Relaxed crystal structures

RbPbCl3 (P4/mbm), relaxed in r2SCAN+rVV10:
{"group": "P4/mbm", "cell": {"a": 7.649, "c": 5.694}, "sites": [["Pb", "2a", 0, 0, 0], ["Rb", "2c", 0, 0.5, 0.5], ["Cl", "2b", 0, 0, 0.5], ["Cl", "4g", 0.1692, 0.6692, 0]]}

RbPbCl3 (Pnma), relaxed in r2SCAN+rVV10:
{"group": "Pnma", "cell": {"a": 8.749, "b": 4.429, "c": 15.556}, "sites": [["Pb", "4c", 0.1722, 0.25, 0.0619], ["Rb", "4c", 0.4011, 0.25, 0.8252], ["Cl", "4c", 0.3199, 0.25, 0.2145], ["Cl", "4c", 0.1575, 0.25, 0.4901], ["Cl", "4c", 0.0235, 0.25, 0.8818]]}

RbPbCl3 (Cmcm), relaxed in r2SCAN+rVV10:
{"group": "Cmcm", "cell": {"a": 4.065, "b": 15.471, "c": 9.745}, "sites": [["Rb", "4a", 0, 0, 0], ["Pb", "4c", 0, 0.2458, 0.25], ["Cl", "4c", 0, 0.8766, 0.25], ["Cl", "8f", 0, 0.6595, 0.0683]]}

RbPbCl3 (R-3), relaxed in r2SCAN+rVV10:
{"group": "R-3", "cell": {"a": 7.686, "c": 20.72}, "sites": [["Rb", "6c", 0, 0, 0.3638], ["Pb", "6c", 0, 0, 0.1573], ["Cl", "18f", 0.3049, 0.0379, 0.2451]]}

RbPbCl3 (Pnma), relaxed in r2SCAN+rVV10:
{"group": "Pnma", "cell": {"a": 8.007, "b": 4.25, "c": 17.482}, "sites": [["Pb", "4c", 0.1761, 0.25, 0.1935], ["Rb", "4c", 0.7762, 0.25, 0.5457], ["Cl", "4c", -0.0176, 0.25, 0.3743], ["Cl", "4c", 0.3739, 0.25, 0.5769], ["Cl", "4c", 0.1637, 0.25, 0.7765]]}

RbPbCl3 (P63), relaxed in r2SCAN+rVV10:
{"group": "P6_3", "cell": {"a": 7.589, "c": 7.388}, "sites": [["Pb", "2a", 0, 0, 0], ["Rb", "2b", "1/3", "2/3", 0.5485], ["Cl", "6c", 0.2738, 0.3109, 0.2569]]}
